Relaxed structures: Fm-3m Al(111) on Fm-3m ScB12(110)

11 cells of Al(111) on 2 of ScB12(110), with [2-31] along [001]; the film is strained by +4.7% and −1.9% in the plane and −0.8% along its normal. The learned potential PET-MAD placed the film on the substrate, for up to three pairs of terminations. DFT then relaxed up to 6 Å on each side of the interface, with the rest of the substrate held and the rest of the film rigid, and the same atoms of each slab alone.

The interface (Al66B96Sc8), relaxed in r2SCAN+rVV10:
170
Lattice="0 7.3983 0 -10.4628 0 0 0 0 35.84" pbc="T T F"
Sc -10.278 0.001 6.76
Sc -5.046 0.001 6.76
B -8.408 3.696 6.761
B -6.802 3.702 6.844
B -3.177 3.696 6.761
B -1.57 3.702 6.844
B -5.961 2.266 7.199
B -0.73 2.266 7.199
B -5.96 5.135 7.198
B -0.729 5.135 7.198
B -9.546 2.587 7.313
B -4.315 2.587 7.313
B -9.545 4.817 7.316
B -4.314 4.817 7.316
B -8.113 0.004 7.434
B -2.882 0.004 7.434
B -6.838 1.009 8.023
B -1.607 1.009 8.023
B -6.839 6.394 8.021
B -1.607 6.394 8.021
B -5.55 3.701 8.13
B -0.319 3.701 8.13
B -8.62 1.398 8.211
B -3.388 1.398 8.211
B -8.619 6.004 8.212
B -3.387 6.004 8.212
B -9.468 0.001 9.075
B -5.957 0.001 9.12
B -4.236 0.001 9.075
B -0.725 0.001 9.12
Sc -7.881 3.699 9.262
Sc -2.65 3.699 9.262
B -6.94 1.26 9.883
B -1.709 1.26 9.883
B -5.365 3.701 9.852
B -0.133 3.701 9.852
B -6.942 6.141 9.882
B -1.711 6.141 9.882
B -8.692 1.331 9.955
B -3.461 1.331 9.955
B -8.692 6.068 9.955
B -3.46 6.068 9.955
B -7.874 0.001 10.781
B -2.642 0.001 10.781
B -6.116 2.42 10.777
B -0.885 2.42 10.777
B -9.588 2.504 10.752
B -4.356 2.504 10.752
B -9.589 4.896 10.754
B -4.357 4.896 10.754
B -6.118 4.98 10.776
B -0.886 4.98 10.776
Sc -10.419 0.003 11.46
Sc -5.209 7.387 11.486
B -7.035 3.699 11.63
B -3.418 3.702 11.684
B -8.736 3.696 11.765
B -1.713 3.707 11.777
B -2.834 0.026 12.527
B -9.607 2.339 12.485
B -0.865 2.281 12.462
B -9.63 5.066 12.472
B -0.888 5.12 12.479
B -7.652 7.383 12.518
B -6.149 2.536 12.617
B -6.197 4.849 12.649
B -4.352 4.863 12.62
B -4.3 2.56 12.662
B -0.103 3.7 13.196
B -8.85 1.035 13.295
B -1.625 1.01 13.298
B -8.868 6.365 13.277
B -1.651 6.401 13.324
B -3.429 6.069 13.44
B -7.094 1.345 13.459
B -3.345 1.408 13.568
B -5.253 3.701 13.609
B -7.156 5.997 13.562
B -6.122 0.004 13.988
B -4.388 0.002 14.007
Sc -7.827 3.618 14.151
Sc -2.715 3.807 14.195
B -0.884 0.043 14.626
B -9.61 7.374 14.602
B -0.049 3.703 14.815
B -8.698 1.388 15.028
B -1.958 1.48 14.981
B -8.548 5.929 14.958
B -1.787 6.035 15.079
B -6.95 1.024 15.223
B -3.546 6.35 15.224
B -3.675 0.977 15.296
B -5.239 3.688 15.325
B -6.836 6.436 15.29
B -9.601 2.697 15.814
B -1.039 2.773 15.809
B -9.48 4.639 15.751
B -0.883 4.745 15.843
B -2.298 0.036 15.933
B -8.232 7.375 15.895
B -6.293 2.365 16.111
B -4.202 4.996 16.113
B -4.628 2.115 16.213
B -5.878 5.282 16.182
Al -8.001 3.079 17.458
Al -2.353 4.319 17.515
Al -5.161 3.713 17.747
Al -6.005 1.062 17.824
Al -3.164 1.625 17.757
Al -0.312 2.271 17.83
Al -9.963 5.049 17.827
Al -4.303 6.327 17.809
Al -8.995 0.285 17.886
Al -7.108 5.774 17.865
Al -1.316 7.06 17.855
Al -9.105 1.931 20.031
Al -6.301 2.583 20.04
Al -3.411 3.301 19.988
Al -0.604 3.899 20.009
Al -8.214 4.56 20.005
Al -2.515 5.934 20.003
Al -4.38 0.601 20.057
Al -1.582 1.224 20.071
Al -5.368 5.272 20.064
Al -10.121 6.591 20.115
Al -7.277 7.295 20.066
Al -2.828 0.181 22.307
Al -10.438 0.854 22.307
Al -7.584 1.526 22.307
Al -4.731 2.199 22.307
Al -1.877 2.872 22.307
Al -9.487 3.544 22.307
Al -6.633 4.217 22.307
Al -3.78 4.889 22.307
Al -0.926 5.562 22.307
Al -8.535 6.234 22.307
Al -5.682 6.907 22.307
Al -8.852 0.406 24.586
Al -5.999 1.078 24.586
Al -3.146 1.751 24.586
Al -0.292 2.423 24.586
Al -7.901 3.096 24.586
Al -5.048 3.768 24.586
Al -2.194 4.441 24.586
Al -9.804 5.114 24.586
Al -6.95 5.786 24.586
Al -4.097 6.459 24.586
Al -1.243 7.131 24.586
Al -4.397 0.664 26.857
Al -1.544 1.336 26.857
Al -9.153 2.009 26.857
Al -6.299 2.682 26.857
Al -3.446 3.354 26.857
Al -0.592 4.027 26.857
Al -8.202 4.699 26.857
Al -5.348 5.372 26.857
Al -2.495 6.044 26.857
Al -10.104 6.717 26.857
Al -7.25 7.39 26.857
Al -2.802 0.228 29.158
Al -10.412 0.901 29.158
Al -7.558 1.574 29.158
Al -4.705 2.246 29.158
Al -1.851 2.919 29.158
Al -9.46 3.591 29.158
Al -6.607 4.264 29.158
Al -3.753 4.936 29.158
Al -0.9 5.609 29.158
Al -8.509 6.282 29.158
Al -5.656 6.954 29.158

The strained slab of Fm-3m Al(111) alone (Al66), relaxed in r2SCAN+rVV10:
66
Lattice="0 7.3983 0 -10.4628 0 0 0 0 25.6" pbc="T T F"
Al -8.901 0.317 7.088
Al -6.048 0.99 7.088
Al -3.194 1.662 7.088
Al -0.341 2.335 7.088
Al -7.95 3.007 7.088
Al -5.097 3.68 7.088
Al -2.243 4.353 7.088
Al -9.852 5.025 7.088
Al -6.999 5.698 7.088
Al -4.146 6.37 7.088
Al -1.292 7.043 7.088
Al -4.45 0.558 9.39
Al -1.597 1.231 9.39
Al -9.206 1.903 9.39
Al -6.352 2.576 9.39
Al -3.499 3.248 9.39
Al -0.645 3.921 9.39
Al -8.255 4.594 9.39
Al -5.401 5.266 9.39
Al -2.548 5.939 9.39
Al -10.157 6.611 9.39
Al -7.304 7.284 9.39
Al -2.852 0.151 11.661
Al -10.461 0.824 11.661
Al -7.608 1.496 11.661
Al -4.754 2.169 11.661
Al -1.901 2.842 11.661
Al -9.51 3.514 11.661
Al -6.657 4.187 11.661
Al -3.803 4.859 11.661
Al -0.95 5.532 11.661
Al -8.559 6.205 11.661
Al -5.705 6.877 11.661
Al -8.876 0.376 13.94
Al -6.022 1.048 13.94
Al -3.169 1.721 13.94
Al -0.316 2.393 13.94
Al -7.925 3.066 13.94
Al -5.071 3.738 13.94
Al -2.218 4.411 13.94
Al -9.827 5.084 13.94
Al -6.974 5.756 13.94
Al -4.12 6.429 13.94
Al -1.267 7.101 13.94
Al -4.42 0.634 16.211
Al -1.567 1.306 16.211
Al -9.176 1.979 16.211
Al -6.323 2.652 16.211
Al -3.469 3.324 16.211
Al -0.616 3.997 16.211
Al -8.225 4.669 16.211
Al -5.372 5.342 16.211
Al -2.518 6.014 16.211
Al -10.127 6.687 16.211
Al -7.274 7.36 16.211
Al -2.826 0.198 18.512
Al -10.435 0.871 18.512
Al -7.582 1.544 18.512
Al -4.728 2.216 18.512
Al -1.875 2.889 18.512
Al -9.484 3.561 18.512
Al -6.63 4.234 18.512
Al -3.777 4.906 18.512
Al -0.923 5.579 18.512
Al -8.533 6.252 18.512
Al -5.679 6.924 18.512

The interface (Al66B96Sc8), relaxed in r2SCAN+rVV10:
170
Lattice="0 7.3983 0 -10.4628 0 0 0 0 35.84" pbc="T T F"
B -9.829 2.181 6.802
B -4.598 2.181 6.802
B -6.169 2.859 6.767
B -0.938 2.859 6.767
B -6.175 4.542 6.759
B -0.943 4.542 6.759
B -9.846 5.236 6.788
B -4.614 5.236 6.788
B -7.398 7.397 6.753
B -2.166 7.397 6.753
B -8.799 0.948 7.147
B -3.567 0.948 7.147
B -8.802 6.455 7.143
B -3.57 6.455 7.143
B -7.006 1.476 7.394
B -1.774 1.476 7.394
B -7.015 5.918 7.402
B -1.784 5.918 7.402
B -10.061 3.705 7.454
B -4.83 3.705 7.454
B -6.213 7.396 8.129
B -0.981 7.396 8.129
B -9.738 0.001 8.256
B -4.507 0.001 8.256
Sc -7.876 3.695 8.479
Sc -2.645 3.695 8.479
B -8.756 1.2 9.135
B -3.524 1.2 9.135
B -8.751 6.196 9.13
B -3.519 6.196 9.13
B -6.998 1.329 9.157
B -1.767 1.329 9.157
B -10.283 3.701 9.185
B -5.052 3.701 9.185
B -6.996 6.071 9.162
B -1.764 6.071 9.162
B -7.763 0 10.007
B -2.531 0 10.007
B -9.574 2.378 10.035
B -4.342 2.378 10.035
B -6.111 2.498 9.992
B -0.88 2.498 9.992
B -6.109 4.901 9.995
B -0.878 4.901 9.995
B -9.572 5.022 10.035
B -4.341 5.022 10.035
Sc -5.231 0 10.888
Sc 0 0 10.888
B -8.691 3.699 10.888
B -7.003 3.699 10.888
B -3.459 3.699 10.888
B -1.772 3.699 10.888
B -7.839 0.001 11.7
B -2.616 7.395 11.7
B -0.88 2.45 11.78
B -9.565 2.508 11.821
B -6.111 2.451 11.786
B -4.335 2.51 11.828
B -9.561 4.888 11.825
B -6.109 4.945 11.787
B -4.332 4.883 11.826
B -0.875 4.946 11.78
B -8.668 1.305 12.57
B -6.921 1.256 12.62
B -3.442 1.3 12.58
B -1.695 1.251 12.606
B -8.664 6.089 12.584
B -3.437 6.083 12.582
B -1.691 6.146 12.598
B -6.915 6.156 12.609
B -5.324 3.697 12.748
B -0.09 3.696 12.734
B -9.499 0 13.378
B -5.946 0.009 13.386
B -0.727 0.001 13.364
Sc -7.854 3.709 13.398
Sc -2.616 3.711 13.395
B -4.267 7.385 13.399
B -8.602 1.286 14.305
B -3.394 1.265 14.314
B -8.612 6.118 14.325
B -3.386 6.096 14.325
B -1.601 1.043 14.45
B -1.607 6.346 14.435
B -6.824 6.362 14.444
B -6.82 1.047 14.476
B -5.429 3.69 14.499
B -0.189 3.691 14.472
B -9.461 2.448 15.184
B -4.253 2.415 15.186
B -4.22 4.924 15.216
B -9.472 4.957 15.216
B -7.924 0.004 15.289
B -0.715 5.131 15.321
B -5.925 5.155 15.343
B -2.71 7.389 15.275
B -0.684 2.249 15.354
B -5.942 2.264 15.408
B -6.795 3.743 15.745
B -1.56 3.692 15.742
Sc -10.281 7.383 15.679
Sc -5.074 7.37 15.772
B -3.26 3.613 15.916
B -8.491 3.69 15.935
Al -4.348 2.241 17.43
Al -9.578 2.45 17.445
Al -7.899 0.201 17.507
Al -2.735 7.346 17.483
Al -1.724 2.422 17.553
Al -6.935 2.716 17.628
Al -3.773 4.913 17.556
Al -8.971 5.149 17.558
Al -1.131 5.069 17.567
Al -6.303 5.401 17.562
Al -0.185 0.104 18.273
Al -6.328 0.359 19.875
Al -3.508 1.048 19.941
Al -5.382 3.028 19.888
Al -2.567 3.756 19.866
Al -10.173 4.466 19.902
Al -8.275 2.359 20.012
Al -7.336 4.973 19.992
Al -4.563 5.73 19.984
Al -0.622 1.845 20.092
Al -1.734 6.404 20.074
Al -9.048 7.069 20.171
Al -1.909 0.624 22.284
Al -9.518 1.297 22.284
Al -6.665 1.97 22.284
Al -3.811 2.642 22.284
Al -0.958 3.315 22.284
Al -8.567 3.987 22.284
Al -5.713 4.66 22.284
Al -2.86 5.332 22.284
Al -0.007 6.005 22.284
Al -7.616 6.678 22.284
Al -4.762 7.35 22.284
Al -0.324 0.176 24.563
Al -7.933 0.849 24.563
Al -5.079 1.521 24.563
Al -2.226 2.194 24.563
Al -9.835 2.866 24.563
Al -6.982 3.539 24.563
Al -4.128 4.212 24.563
Al -1.275 4.884 24.563
Al -8.884 5.557 24.563
Al -6.03 6.229 24.563
Al -3.177 6.902 24.563
Al -6.331 0.434 26.834
Al -3.477 1.107 26.834
Al -0.624 1.78 26.834
Al -8.233 2.452 26.834
Al -5.38 3.125 26.834
Al -2.526 3.797 26.834
Al -10.136 4.47 26.834
Al -7.282 5.142 26.834
Al -4.428 5.815 26.834
Al -1.575 6.488 26.834
Al -9.184 7.16 26.834
Al -1.883 0.671 29.135
Al -9.492 1.344 29.135
Al -6.638 2.017 29.135
Al -3.785 2.689 29.135
Al -0.931 3.362 29.135
Al -8.541 4.034 29.135
Al -5.687 4.707 29.135
Al -2.834 5.38 29.135
Al -10.443 6.052 29.135
Al -7.59 6.725 29.135
Al -4.736 7.397 29.135
